Relaxed point defects in MoNb2SiTe6 (Pnma)

Each is one defect in a periodic cell, named by the atoms that it adds and removes. Nearby atoms may have rearranged, and its site needn't be the most stable one. Unless it was free, the lattice is the bulk crystal's, which may come from another functional.

One interstitial Te atom (Mo8Nb16Si8Te49, charge +2), loosely relaxed in r2SCAN+rVV10:
81
Lattice="-12.5927 0 0 -6.2963 0 11.4065 0 14.3608 0" pbc="T T T"
Te -8.491 1.837 0.071
Te -2.285 1.843 0.132
Te -8.632 5.44 0.146
Te -2.279 5.537 0.074
Nb -10.778 3.571 0.51
Nb -4.42 3.688 0.494
Si -12.044 10.616 0.748
Si -5.716 10.693 0.76
Te -11.036 0.224 0.98
Te -7.496 12.561 1.636
Te -7.465 8.79 1.666
Te -1.185 8.804 1.666
Te -1.182 12.555 1.657
Mo -7.456 3.658 1.946
Mo -1.289 3.76 1.957
Nb -9.545 10.653 2.031
Nb -3.264 10.688 2.049
Te -5.44 1.815 2.226
Te -11.738 5.53 2.222
Te -5.446 5.552 2.209
Te -11.943 2.137 2.628
Nb -12.7 10.688 3.49
Nb -6.415 10.695 3.48
Te -2.378 1.823 3.642
Te -8.528 5.615 3.605
Te -2.326 5.608 3.645
Te -8.592 1.821 3.655
Mo -4.305 3.708 3.905
Te -10.621 8.81 3.888
Te -4.338 8.819 3.871
Te -10.617 12.566 3.879
Te -4.34 12.593 3.865
Mo -10.496 3.791 4.04
Si -15.175 10.713 4.77
Si -8.872 10.699 4.781
Nb -13.882 3.706 5.339
Nb -7.568 3.712 5.334
Te -5.446 1.861 5.699
Te -5.427 5.535 5.713
Te -13.443 8.872 5.659
Te -7.15 8.87 5.673
Te -13.434 12.526 5.683
Te -7.147 12.53 5.681
Te -11.71 1.882 5.826
Te -11.745 5.557 5.774
Nb -11.289 10.685 6.042
Nb -4.997 10.689 6.019
Si -3.712 3.69 6.604
Si -9.969 3.723 6.662
Te -14.545 1.792 7.481
Te -8.254 1.803 7.494
Te -14.571 5.564 7.511
Te -8.242 5.589 7.51
Mo -14.608 10.669 7.471
Mo -8.292 10.685 7.493
Te -16.601 8.779 7.71
Te -16.588 12.56 7.724
Te -10.286 8.816 7.761
Te -10.285 12.561 7.765
Nb -12.49 3.705 7.921
Nb -6.185 3.703 7.881
Te -13.403 8.781 9.113
Te -7.176 8.793 9.164
Te -13.423 12.513 9.152
Te -7.14 12.548 9.159
Nb -15.615 3.656 9.331
Nb -9.32 3.69 9.332
Mo -5.165 10.624 9.353
Mo -11.412 10.676 9.429
Te -17.663 1.793 9.561
Te -11.393 1.805 9.738
Te -11.396 5.577 9.745
Te -17.695 5.52 9.769
Si -6.86 3.647 10.62
Si -13.104 3.722 10.619
Nb -14.349 10.593 10.88
Nb -8.14 10.684 10.896
Te -16.466 12.253 11.045
Te -16.58 8.818 11.222
Te -10.288 12.519 11.248
Te -10.287 8.87 11.268

One interstitial Te atom (Mo8Nb16Si8Te49, charge -2), relaxed in r2SCAN+rVV10:
81
Lattice="-12.5927 0 0 -6.2963 0 11.4065 0 14.3608 0" pbc="T T T"
Te -2.276 5.562 0.012
Te -8.601 1.932 0.116
Te -2.231 1.862 0.062
Te -8.517 5.561 0.066
Nb -4.404 3.685 0.413
Nb -10.709 3.851 0.415
Si -12.076 10.606 0.802
Si -5.757 10.687 0.804
Te -11.159 14.332 1.252
Te -7.495 8.781 1.714
Te -1.23 8.782 1.699
Te -1.293 12.533 1.738
Te -7.555 12.557 1.679
Mo -7.398 3.722 1.924
Mo -1.304 3.779 1.891
Te -5.419 1.817 2.131
Te -5.381 5.568 2.125
Nb -9.588 10.621 2.066
Nb -3.321 10.648 2.097
Te -11.723 5.592 2.285
Te -11.773 2.326 2.406
Nb -12.73 10.668 3.527
Nb -6.457 10.691 3.529
Te -8.49 1.787 3.6
Te -2.313 1.812 3.577
Te -2.31 5.601 3.631
Te -8.41 5.685 3.605
Mo -4.285 3.689 3.81
Te -10.646 8.778 3.938
Te -4.384 8.801 3.941
Te -10.648 12.551 3.904
Te -4.373 12.58 3.913
Mo -10.25 3.803 3.986
Si -15.205 10.685 4.788
Si -8.925 10.691 4.835
Nb -13.964 3.682 5.327
Nb -7.488 3.702 5.281
Te -5.379 1.846 5.651
Te -11.724 1.865 5.684
Te -11.753 5.501 5.694
Te -5.36 5.506 5.665
Te -13.48 8.853 5.698
Te -7.183 8.873 5.729
Te -13.456 12.512 5.714
Te -7.181 12.524 5.733
Nb -11.312 10.662 6.09
Nb -5.024 10.685 6.07
Si -9.955 3.684 6.571
Si -3.674 3.659 6.583
Te -8.208 1.779 7.446
Te -8.216 5.568 7.446
Te -14.521 1.753 7.5
Te -14.517 5.576 7.475
Mo -14.631 10.673 7.507
Mo -8.315 10.683 7.56
Te -16.616 8.776 7.747
Nb -6.13 3.696 7.845
Te -10.305 8.802 7.804
Te -16.621 12.554 7.775
Te -10.31 12.562 7.795
Nb -12.465 3.67 7.86
Te -13.424 8.779 9.146
Te -7.214 8.773 9.218
Te -13.458 12.511 9.202
Te -7.158 12.554 9.224
Nb -15.586 3.71 9.298
Nb -9.292 3.676 9.259
Mo -5.213 10.601 9.396
Mo -11.439 10.679 9.462
Te -17.669 5.611 9.641
Te -17.676 1.85 9.697
Te -11.37 1.784 9.68
Te -11.371 5.541 9.663
Si -13.121 3.683 10.593
Si -6.827 3.719 10.578
Nb -14.379 10.58 10.927
Nb -8.164 10.68 10.944
Te -16.511 12.241 11.085
Te -16.62 8.793 11.261
Te -10.337 8.862 11.296
Te -10.322 12.511 11.296

One interstitial Te atom (Mo8Nb16Si8Te49, charge -4), relaxed in r2SCAN+rVV10:
81
Lattice="-12.5927 0 0 -6.2963 0 11.4065 0 14.3608 0" pbc="T T T"
Te -2.282 5.555 0.02
Te -8.608 1.922 0.118
Te -2.23 1.854 0.056
Te -8.519 5.559 0.072
Nb -4.407 3.677 0.409
Nb -10.715 3.842 0.417
Si -12.079 10.612 0.745
Si -5.748 10.694 0.851
Te -11.111 14.268 1.177
Te -1.235 8.792 1.69
Te -1.294 12.535 1.717
Te -7.545 12.592 1.72
Te -7.489 8.758 1.752
Mo -7.399 3.712 1.928
Mo -1.305 3.766 1.892
Te -5.424 1.808 2.124
Te -5.384 5.562 2.123
Nb -9.563 10.629 2.05
Nb -3.331 10.66 2.107
Te -11.728 5.577 2.287
Te -11.771 2.28 2.39
Nb -12.711 10.675 3.494
Te -8.49 1.766 3.599
Te -2.318 1.804 3.571
Te -2.319 5.588 3.624
Te -8.415 5.674 3.612
Nb -6.452 10.696 3.552
Mo -4.295 3.679 3.807
Te -10.629 8.795 3.918
Te -10.63 12.547 3.885
Te -4.366 12.591 3.93
Mo -10.242 3.782 3.972
Te -4.37 8.804 3.966
Si -15.182 10.697 4.803
Si -8.91 10.698 4.843
Nb -13.989 3.671 5.332
Nb -7.483 3.687 5.277
Te -5.375 1.837 5.655
Te -11.736 1.857 5.677
Te -11.768 5.477 5.67
Te -5.359 5.505 5.665
Te -13.476 8.853 5.665
Te -13.457 12.544 5.667
Te -7.165 8.885 5.763
Te -7.169 12.53 5.764
Nb -11.313 10.675 6.066
Nb -5.016 10.697 6.077
Si -9.958 3.671 6.552
Si -3.68 3.659 6.589
Te -8.211 1.776 7.44
Te -8.227 5.56 7.433
Te -14.524 1.743 7.506
Te -14.519 5.577 7.48
Mo -14.503 10.691 7.495
Mo -8.328 10.694 7.6
Nb -6.134 3.696 7.842
Te -10.307 8.803 7.761
Te -16.606 12.503 7.835
Te -10.311 12.581 7.752
Nb -12.469 3.663 7.855
Te -16.599 8.895 7.853
Te -7.295 8.719 9.247
Te -13.402 8.783 9.153
Te -13.422 12.53 9.205
Nb -15.588 3.707 9.301
Nb -9.293 3.67 9.253
Te -7.248 12.635 9.257
Mo -11.406 10.685 9.417
Mo -5.462 10.639 9.477
Te -17.67 5.614 9.644
Te -11.37 1.779 9.675
Te -17.682 1.85 9.697
Te -11.368 5.537 9.656
Si -13.127 3.68 10.595
Si -6.829 3.721 10.58
Nb -8.233 10.684 10.931
Nb -14.243 10.595 10.967
Te -16.449 12.185 11.016
Te -16.576 8.831 11.242
Te -10.374 8.872 11.297
Te -10.361 12.515 11.297

One interstitial Te atom (Mo8Nb16Si8Te49, charge +1, atomic moments summing to 0.8 μB), relaxed in r2SCAN+rVV10:
81
Lattice="-12.5927 0 0 -6.2963 0 11.4065 0 14.3608 0" pbc="T T T"
Te -8.585 1.885 0.112
Te -2.262 1.857 0.127
Te -8.561 5.521 0.102
Te -2.305 5.546 0.069
Nb -4.42 3.678 0.484
Nb -10.738 3.765 0.472
Si -12.048 10.596 0.762
Si -5.718 10.698 0.772
Te -11.107 14.315 1.087
Te -7.517 12.561 1.646
Te -7.465 8.788 1.683
Te -1.197 8.797 1.672
Te -1.226 12.54 1.688
Mo -7.441 3.692 1.932
Mo -1.263 3.785 1.938
Nb -9.552 10.632 2.039
Nb -3.283 10.675 2.062
Te -5.445 1.812 2.216
Te -5.423 5.55 2.206
Te -11.745 5.61 2.254
Te -11.841 2.183 2.432
Nb -12.701 10.68 3.502
Nb -6.422 10.7 3.493
Te -8.59 1.832 3.625
Te -2.327 1.828 3.607
Te -8.518 5.611 3.612
Te -2.32 5.604 3.646
Mo -4.291 3.691 3.894
Te -10.621 8.799 3.914
Te -4.35 8.813 3.895
Te -10.615 12.554 3.892
Te -4.345 12.597 3.877
Mo -10.506 3.795 4.01
Si -15.18 10.709 4.771
Si -8.877 10.695 4.799
Nb -13.878 3.696 5.336
Nb -7.568 3.699 5.334
Te -5.436 1.846 5.693
Te -5.421 5.516 5.702
Te -13.451 8.874 5.671
Te -7.154 8.875 5.688
Te -13.438 12.528 5.688
Te -7.154 12.537 5.691
Te -11.72 1.869 5.75
Te -11.738 5.54 5.771
Nb -4.999 10.695 6.03
Nb -11.292 10.683 6.059
Si -9.977 3.688 6.646
Si -3.705 3.671 6.601
Te -14.551 1.78 7.495
Te -8.238 1.784 7.496
Te -14.551 5.558 7.494
Te -8.248 5.569 7.494
Mo -14.617 10.679 7.481
Mo -8.295 10.695 7.51
Te -16.598 8.773 7.705
Te -16.597 12.576 7.729
Te -10.284 8.816 7.774
Te -10.288 12.574 7.769
Nb -12.48 3.674 7.909
Nb -6.173 3.7 7.88
Te -13.397 8.784 9.109
Te -7.187 8.788 9.169
Te -13.426 12.516 9.164
Te -7.134 12.557 9.177
Nb -15.618 3.692 9.323
Nb -9.319 3.672 9.325
Mo -5.178 10.613 9.344
Mo -11.41 10.686 9.432
Te -17.692 1.839 9.677
Te -11.393 1.78 9.74
Te -11.398 5.542 9.731
Te -17.694 5.581 9.711
Si -13.124 3.683 10.627
Si -6.851 3.7 10.621
Nb -14.334 10.581 10.895
Nb -8.138 10.687 10.904
Te -16.461 12.217 11.016
Te -16.583 8.804 11.219
Te -10.297 8.876 11.267
Te -10.287 12.522 11.259

One interstitial Te atom (Mo8Nb16Si8Te49, charge -1, atomic moments summing to 0.9 μB), relaxed in r2SCAN+rVV10:
81
Lattice="-12.5927 0 0 -6.2963 0 11.4065 0 14.3608 0" pbc="T T T"
Te -2.283 5.568 0.019
Te -8.6 1.929 0.109
Te -2.231 1.867 0.07
Te -8.513 5.567 0.06
Nb -4.398 3.689 0.426
Nb -10.704 3.852 0.419
Si -12.076 10.6 0.799
Si -5.754 10.685 0.805
Te -11.145 14.301 1.209
Te -7.493 8.781 1.713
Te -1.228 8.782 1.697
Te -7.553 12.549 1.679
Te -1.29 12.522 1.732
Mo -7.399 3.725 1.912
Mo -1.283 3.791 1.888
Te -5.418 1.824 2.148
Te -5.379 5.57 2.144
Nb -9.587 10.615 2.067
Nb -3.319 10.645 2.098
Te -11.726 5.622 2.258
Te -11.778 2.287 2.368
Nb -12.729 10.664 3.529
Nb -6.455 10.687 3.53
Te -8.511 1.817 3.596
Te -2.299 1.824 3.571
Te -2.302 5.607 3.626
Te -8.429 5.664 3.601
Mo -4.275 3.693 3.83
Te -10.645 8.78 3.941
Te -4.384 8.797 3.941
Te -10.647 12.546 3.904
Te -4.373 12.578 3.913
Mo -10.333 3.811 3.964
Si -15.208 10.684 4.789
Si -8.923 10.691 4.838
Nb -13.93 3.69 5.322
Nb -7.51 3.706 5.304
Te -5.389 1.849 5.654
Te -11.705 1.878 5.682
Te -11.731 5.514 5.71
Te -5.373 5.513 5.667
Te -13.477 8.859 5.703
Te -7.183 8.869 5.727
Te -13.459 12.506 5.717
Te -7.181 12.522 5.733
Nb -11.31 10.663 6.091
Nb -5.025 10.682 6.069
Si -9.953 3.686 6.589
Si -3.676 3.666 6.577
Te -14.523 1.768 7.486
Te -8.203 1.786 7.457
Te -14.518 5.572 7.469
Te -8.217 5.571 7.454
Mo -14.637 10.667 7.514
Mo -8.317 10.681 7.558
Te -16.619 8.769 7.744
Nb -6.13 3.704 7.847
Te -10.305 8.801 7.804
Te -16.623 12.552 7.774
Te -10.31 12.561 7.798
Nb -12.464 3.672 7.865
Te -13.424 8.773 9.145
Te -7.215 8.768 9.211
Te -13.459 12.506 9.201
Te -7.159 12.549 9.222
Nb -15.59 3.714 9.294
Nb -9.29 3.68 9.273
Mo -5.212 10.596 9.391
Mo -11.438 10.676 9.462
Te -17.667 5.612 9.649
Te -11.37 1.789 9.691
Te -17.675 1.858 9.702
Te -11.373 5.54 9.674
Si -13.118 3.683 10.6
Si -6.824 3.727 10.586
Nb -14.375 10.571 10.926
Nb -8.167 10.673 10.939
Te -16.504 12.222 11.074
Te -16.617 8.788 11.259
Te -10.338 8.859 11.297
Te -10.319 12.507 11.295

One interstitial Te atom (Mo8Nb16Si8Te49, charge -3, atomic moments summing to 0.9 μB), relaxed in r2SCAN+rVV10:
81
Lattice="-12.5927 0 0 -6.2963 0 11.4065 0 14.3608 0" pbc="T T T"
Te -2.272 5.561 0.009
Te -8.602 1.929 0.114
Te -2.226 1.861 0.052
Te -8.515 5.563 0.065
Nb -4.4 3.684 0.406
Nb -10.708 3.849 0.412
Si -12.078 10.608 0.78
Si -5.756 10.69 0.829
Te -11.14 14.308 1.215
Te -7.496 8.77 1.735
Te -1.234 8.783 1.7
Te -1.296 12.531 1.736
Te -7.555 12.571 1.703
Mo -7.396 3.719 1.923
Mo -1.304 3.773 1.887
Te -5.419 1.814 2.119
Te -5.38 5.568 2.119
Nb -9.575 10.623 2.065
Nb -3.329 10.651 2.111
Te -11.723 5.586 2.285
Te -11.769 2.31 2.396
Nb -12.722 10.668 3.514
Nb -6.458 10.691 3.547
Te -8.485 1.776 3.594
Te -2.314 1.808 3.568
Te -2.314 5.593 3.624
Te -8.407 5.682 3.606
Mo -4.289 3.685 3.803
Te -10.637 8.785 3.934
Te -10.638 12.546 3.898
Te -4.373 12.584 3.927
Mo -10.236 3.792 3.974
Te -4.381 8.799 3.958
Si -15.193 10.689 4.803
Si -8.918 10.692 4.848
Nb -13.98 3.676 5.326
Nb -7.479 3.694 5.273
Te -5.372 1.842 5.648
Te -11.729 1.863 5.674
Te -11.76 5.484 5.673
Te -5.356 5.507 5.662
Te -13.479 8.85 5.684
Te -13.459 12.528 5.691
Te -7.172 8.874 5.752
Te -7.177 12.527 5.754
Nb -11.316 10.667 6.08
Nb -5.021 10.691 6.075
Si -9.953 3.677 6.553
Si -3.675 3.659 6.582
Te -8.207 1.778 7.437
Te -8.219 5.565 7.431
Te -14.519 1.75 7.502
Te -14.515 5.578 7.473
Mo -14.55 10.68 7.501
Mo -8.326 10.686 7.585
Nb -6.129 3.697 7.839
Te -16.606 8.834 7.803
Te -10.313 8.803 7.788
Te -16.613 12.528 7.81
Te -10.315 12.569 7.779
Nb -12.465 3.669 7.851
Nb -9.289 3.676 9.249
Te -7.273 8.736 9.24
Te -13.416 8.78 9.158
Te -13.444 12.522 9.21
Te -7.217 12.598 9.246
Nb -15.583 3.712 9.296
Mo -5.367 10.616 9.43
Mo -11.425 10.683 9.447
Te -17.665 5.613 9.638
Te -11.366 1.786 9.67
Te -17.674 1.852 9.695
Te -11.366 5.541 9.654
Si -13.121 3.683 10.59
Si -6.824 3.722 10.574
Nb -14.308 10.589 10.952
Nb -8.2 10.68 10.954
Te -16.491 12.21 11.052
Te -16.607 8.815 11.25
Te -10.358 8.866 11.304
Te -10.342 12.512 11.304

Nb in place of one Si atom (Mo8Nb17Si7Te48, charge +1), loosely relaxed in r2SCAN+rVV10:
80
Lattice="-12.5927 0 0 -6.2963 0 11.4065 0 14.3608 0" pbc="T T T"
Te -8.555 1.785 0.046
Te -8.552 5.443 0.032
Te -2.228 1.778 0.108
Te -2.227 5.424 0.094
Nb -10.711 3.619 0.402
Nb -4.381 3.603 0.483
Si -12.091 10.758 0.849
Si -5.794 10.759 0.849
Te -7.529 8.871 1.747
Te -1.243 8.88 1.749
Te -7.533 12.639 1.748
Te -1.239 12.637 1.752
Mo -13.618 3.604 1.908
Mo -7.427 3.615 1.867
Te -11.701 1.665 2.067
Te -11.717 5.564 2.073
Nb -9.603 10.751 2.148
Te -5.404 1.744 2.204
Te -5.389 5.469 2.204
Nb -3.314 10.758 2.15
Te -8.562 1.758 3.533
Te -8.562 5.464 3.524
Te -2.241 1.753 3.584
Te -2.217 5.454 3.604
Nb -12.756 10.754 3.583
Nb -6.458 10.755 3.584
Mo -10.661 3.618 3.686
Mo -4.232 3.606 3.9
Te -10.674 8.871 3.977
Te -4.38 8.866 3.977
Te -10.667 12.628 3.978
Te -4.38 12.644 3.983
Si -15.228 10.746 4.874
Si -8.92 10.748 4.878
Nb -7.449 3.604 5.236
Nb -13.757 3.59 5.308
Te -11.785 1.492 5.488
Te -11.666 5.518 5.619
Te -5.363 1.74 5.691
Te -5.366 5.462 5.701
Te -13.49 8.928 5.776
Te -7.191 8.922 5.781
Te -13.503 12.564 5.78
Te -7.192 12.583 5.778
Nb -11.341 10.753 6.138
Nb -5.047 10.752 6.138
Nb -10.167 3.407 6.386
Si -3.641 3.602 6.543
Te -14.495 1.679 7.441
Te -8.243 1.681 7.44
Te -8.333 5.408 7.373
Te -14.505 5.525 7.422
Mo -14.648 10.746 7.59
Mo -8.349 10.755 7.585
Nb -6.141 3.602 7.826
Te -16.646 8.882 7.873
Te -10.346 8.884 7.872
Te -16.643 12.62 7.872
Te -10.348 12.629 7.867
Nb -12.485 3.606 7.954
Nb -15.568 3.614 9.229
Nb -9.264 3.587 9.316
Te -13.495 8.885 9.268
Te -7.208 8.885 9.267
Te -13.499 12.619 9.265
Te -7.199 12.623 9.266
Mo -17.788 10.752 9.545
Mo -11.488 10.758 9.543
Te -17.643 1.724 9.638
Te -17.66 5.496 9.627
Te -11.359 1.725 9.735
Te -11.345 5.478 9.731
Si -6.795 3.604 10.553
Si -13.094 3.614 10.664
Nb -14.499 10.753 10.995
Nb -8.205 10.757 10.995
Te -16.649 8.929 11.365
Te -10.352 8.931 11.366
Te -16.644 12.581 11.36
Te -10.349 12.587 11.361

Nb in place of one Si atom (Mo8Nb17Si7Te48, charge -1), relaxed in r2SCAN+rVV10:
80
Lattice="-12.5927 0 0 -6.2963 0 11.4065 0 14.3608 0" pbc="T T T"
Te -8.559 1.77 0.101
Te -2.303 1.774 0.063
Te -8.556 5.411 0.1
Te -2.301 5.406 0.061
Nb -10.745 3.59 0.416
Nb -4.448 3.589 0.435
Si -12.084 10.768 0.842
Si -5.786 10.77 0.845
Te -7.528 8.881 1.75
Te -1.239 8.891 1.74
Te -1.238 12.646 1.738
Te -7.527 12.659 1.748
Mo -7.485 3.589 1.921
Mo -1.111 3.589 1.857
Te -11.807 1.602 1.995
Te -11.808 5.579 1.995
Nb -9.6 10.77 2.146
Nb -3.308 10.769 2.142
Te -5.465 1.748 2.217
Te -5.465 5.432 2.217
Te -2.256 1.718 3.557
Mo -11.004 3.59 3.591
Te -2.257 5.462 3.556
Nb -12.746 10.77 3.576
Nb -6.449 10.771 3.576
Te -8.728 1.866 3.689
Te -8.729 5.314 3.686
Mo -4.218 3.591 3.887
Te -10.667 8.879 3.973
Te -4.37 8.881 3.97
Te -10.667 12.661 3.975
Te -4.371 12.659 3.971
Si -15.211 10.77 4.869
Si -8.915 10.771 4.867
Nb -13.856 3.59 5.273
Nb -7.134 3.59 5.292
Te -11.73 1.714 5.623
Te -11.731 5.466 5.623
Te -5.211 1.665 5.738
Te -5.211 5.514 5.739
Te -13.482 8.94 5.769
Te -7.181 8.937 5.766
Te -13.484 12.599 5.771
Te -7.18 12.603 5.767
Nb -9.732 3.59 5.945
Nb -11.333 10.769 6.129
Nb -5.035 10.768 6.129
Si -16.199 3.589 6.585
Te -8.209 1.72 7.426
Te -8.207 5.458 7.428
Te -14.49 1.702 7.466
Te -14.491 5.477 7.467
Mo -14.634 10.768 7.58
Mo -8.336 10.769 7.575
Nb -12.453 3.589 7.794
Nb -6.055 3.589 7.854
Te -16.632 8.901 7.867
Te -10.333 8.896 7.861
Te -16.632 12.635 7.866
Te -10.334 12.642 7.86
Nb -15.566 3.59 9.295
Nb -9.24 3.589 9.26
Te -13.486 8.901 9.263
Te -7.192 8.9 9.26
Te -13.487 12.636 9.261
Te -7.193 12.637 9.261
Mo -17.78 10.769 9.541
Mo -11.481 10.769 9.537
Te -11.346 1.724 9.64
Te -11.344 5.454 9.639
Te -17.64 1.69 9.658
Te -17.64 5.49 9.657
Si -13.095 3.589 10.547
Si -6.825 3.59 10.55
Nb -14.489 10.769 10.994
Nb -8.2 10.768 10.987
Te -16.637 8.942 11.358
Te -10.348 8.938 11.357
Te -16.636 12.595 11.356
Te -10.346 12.6 11.354

Nb in place of one Te atom (Mo8Nb17Si8Te47, charge +1), relaxed in r2SCAN+rVV10:
80
Lattice="-12.5927 0 0 -6.2963 0 11.4065 0 14.3608 0" pbc="T T T"
Te -2.23 5.366 0.022
Te -8.524 1.707 0.062
Te -2.241 1.725 0.073
Te -8.557 5.365 0.07
Nb -10.677 3.505 0.449
Nb -4.38 3.553 0.44
Si -12.067 10.792 0.844
Si -5.773 10.789 0.845
Te -7.513 8.912 1.744
Te -1.212 8.913 1.738
Te -7.502 12.676 1.748
Te -1.217 12.67 1.745
Mo -7.428 3.554 1.884
Mo -1.08 3.583 1.882
Te -11.676 5.441 2.131
Te -5.421 5.431 2.149
Nb -3.29 10.791 2.146
Te -5.401 1.712 2.185
Nb -9.582 10.805 2.15
Te -11.726 1.623 2.253
Te -2.295 5.552 3.43
Te -8.577 1.69 3.569
Te -2.216 1.757 3.584
Te -8.545 5.443 3.578
Nb -12.725 10.796 3.577
Nb -6.432 10.797 3.581
Mo -10.595 3.572 3.859
Mo -4.248 3.603 3.856
Te -10.648 8.903 3.97
Te -4.352 8.904 3.981
Te -10.648 12.686 3.994
Te -4.348 12.689 3.975
Si -15.203 10.793 4.866
Si -8.891 10.781 4.876
Nb -12.325 1.786 5.165
Nb -7.59 3.546 5.307
Nb -13.956 3.806 5.292
Te -5.402 1.748 5.652
Te -5.456 5.399 5.655
Te -11.677 5.455 5.672
Te -13.463 8.975 5.775
Te -7.163 8.963 5.783
Te -13.426 12.638 5.755
Te -7.168 12.625 5.769
Nb -11.307 10.786 6.133
Nb -5.02 10.803 6.134
Si -10.22 3.281 6.405
Si -3.717 3.624 6.571
Te -14.315 1.681 7.31
Te -8.262 1.628 7.428
Te -8.269 5.385 7.429
Te -14.516 5.52 7.548
Mo -14.614 10.816 7.578
Mo -8.323 10.797 7.584
Nb -6.159 3.533 7.844
Nb -12.414 3.609 7.826
Te -16.616 8.939 7.872
Te -10.318 8.921 7.875
Te -16.622 12.678 7.863
Te -10.327 12.664 7.862
Nb -15.554 3.529 9.278
Nb -9.291 3.529 9.26
Te -13.475 8.939 9.257
Te -7.174 8.928 9.262
Te -13.473 12.673 9.265
Te -7.181 12.666 9.263
Mo -17.762 10.807 9.543
Mo -11.469 10.8 9.539
Te -17.635 1.643 9.667
Te -11.363 1.686 9.684
Te -17.652 5.4 9.692
Te -11.33 5.45 9.692
Si -6.792 3.522 10.561
Si -13.086 3.562 10.586
Nb -14.478 10.803 10.992
Nb -8.182 10.797 10.989
Te -16.625 8.971 11.358
Te -10.329 8.965 11.359
Te -16.624 12.626 11.365
Te -10.331 12.62 11.361

Nb in place of one Te atom (Mo8Nb17Si8Te47, charge -1), loosely relaxed in r2SCAN+rVV10:
80
Lattice="-12.5927 0 0 -6.2963 0 11.4065 0 14.3608 0" pbc="T T T"
Te -8.542 1.72 0.065
Te -2.273 1.711 0.063
Te -8.585 5.375 0.092
Nb -10.697 3.522 0.44
Nb -4.409 3.553 0.406
Si -12.05 10.776 0.856
Si -5.755 10.768 0.854
Te -1.19 8.887 1.748
Te -7.494 8.891 1.752
Te -7.484 12.655 1.75
Te -1.198 12.657 1.759
Mo -7.414 3.561 1.901
Mo -1.184 3.569 1.875
Te -5.392 1.707 2.15
Te -5.429 5.45 2.099
Te -11.684 5.383 2.172
Nb -9.564 10.782 2.162
Nb -3.268 10.767 2.157
Te -11.706 1.679 2.259
Te -2.35 5.604 3.392
Te -8.453 1.602 3.565
Te -2.249 1.764 3.622
Te -8.441 5.535 3.58
Nb -12.708 10.771 3.589
Nb -6.417 10.774 3.59
Mo -10.268 3.556 3.778
Mo -4.302 3.621 3.811
Te -10.633 8.873 3.98
Te -4.34 8.881 3.987
Te -10.637 12.67 4.002
Te -4.333 12.662 3.986
Si -15.179 10.768 4.879
Si -8.879 10.765 4.885
Nb -12.224 2.277 4.987
Nb -7.564 3.555 5.282
Nb -14.21 3.884 5.306
Te -11.739 5.242 5.529
Te -5.395 1.755 5.643
Te -5.45 5.398 5.664
Te -13.442 8.934 5.784
Te -7.149 8.94 5.791
Te -13.428 12.604 5.78
Te -7.147 12.599 5.784
Nb -11.294 10.761 6.143
Nb -5.001 10.773 6.144
Si -10.147 3.21 6.392
Si -3.783 3.584 6.643
Te -14.396 1.718 7.337
Te -8.239 1.615 7.437
Te -8.289 5.372 7.414
Te -14.505 5.556 7.589
Mo -14.598 10.774 7.59
Mo -8.309 10.773 7.594
Nb -12.427 3.587 7.79
Nb -6.181 3.543 7.859
Te -16.603 8.904 7.884
Te -10.304 8.895 7.885
Te -16.6 12.648 7.874
Te -10.312 12.641 7.873
Nb -9.317 3.522 9.243
Nb -15.585 3.547 9.284
Te -13.455 8.91 9.277
Te -7.158 8.904 9.273
Te -13.46 12.645 9.27
Te -7.162 12.642 9.273
Mo -17.745 10.78 9.554
Mo -11.452 10.775 9.552
Te -17.653 1.651 9.676
Te -11.403 1.68 9.652
Te -17.684 5.415 9.706
Te -11.358 5.437 9.654
Si -6.828 3.519 10.578
Si -13.126 3.575 10.565
Nb -14.462 10.779 11.002
Nb -8.162 10.775 11.002
Te -8.554 5.369 11.404
Te -16.609 8.947 11.374
Te -10.309 8.94 11.369
Te -16.606 12.607 11.375
Te -10.311 12.599 11.37

Mo in place of one Si atom (Mo9Nb16Si7Te48, charge -2), relaxed in r2SCAN+rVV10:
80
Lattice="-12.5927 0 0 -6.2963 0 11.4065 0 14.3608 0" pbc="T T T"
Te -8.551 1.755 0.119
Te -2.303 1.776 0.058
Te -8.536 5.421 0.112
Te -2.303 5.4 0.059
Nb -10.756 3.591 0.414
Nb -4.449 3.587 0.426
Si -12.105 10.77 0.848
Si -5.803 10.769 0.85
Te -1.26 8.888 1.74
Te -1.259 12.651 1.74
Te -7.554 8.878 1.753
Te -7.547 12.66 1.752
Mo -7.515 3.58 1.945
Mo -1.093 3.588 1.86
Te -11.802 1.598 1.972
Te -11.804 5.586 1.973
Nb -9.625 10.771 2.146
Nb -3.331 10.771 2.139
Te -5.464 1.771 2.242
Te -5.466 5.402 2.239
Te -2.214 1.702 3.561
Mo -10.999 3.592 3.57
Te -2.218 5.479 3.56
Nb -12.765 10.77 3.577
Nb -6.467 10.769 3.578
Te -8.766 1.864 3.733
Te -8.762 5.304 3.724
Mo -4.15 3.588 3.915
Te -10.687 8.879 3.974
Te -4.384 8.881 3.969
Te -10.688 12.663 3.977
Te -4.388 12.664 3.968
Si -15.226 10.776 4.863
Si -8.931 10.773 4.861
Nb -13.825 3.591 5.254
Nb -7.112 3.585 5.256
Te -11.654 1.772 5.649
Te -5.201 1.671 5.731
Te -11.648 5.406 5.656
Te -5.207 5.5 5.73
Te -13.494 8.944 5.774
Te -7.193 8.942 5.771
Te -13.495 12.602 5.775
Te -7.197 12.605 5.766
Mo -9.651 3.582 5.893
Nb -11.342 10.771 6.131
Nb -5.042 10.774 6.128
Si -16.173 3.586 6.592
Te -8.198 1.759 7.404
Te -8.202 5.414 7.403
Te -14.466 1.707 7.456
Te -14.468 5.467 7.459
Mo -14.643 10.772 7.588
Mo -8.352 10.772 7.578
Nb -12.422 3.587 7.782
Nb -6.016 3.589 7.847
Te -16.642 8.91 7.865
Te -10.346 8.901 7.862
Te -16.641 12.639 7.863
Te -10.347 12.643 7.861
Nb -9.231 3.588 9.247
Nb -15.546 3.587 9.297
Te -13.499 8.899 9.267
Te -7.206 8.902 9.26
Te -13.502 12.642 9.27
Te -7.208 12.642 9.262
Mo -17.797 10.774 9.54
Mo -11.501 10.773 9.54
Te -11.336 1.711 9.633
Te -11.337 5.461 9.634
Te -17.619 1.685 9.654
Te -17.613 5.492 9.657
Si -6.813 3.59 10.518
Si -13.102 3.586 10.558
Nb -14.506 10.769 10.993
Nb -8.216 10.77 10.985
Te -16.661 8.942 11.359
Te -10.367 8.934 11.357
Te -16.655 12.598 11.358
Te -10.364 12.606 11.356
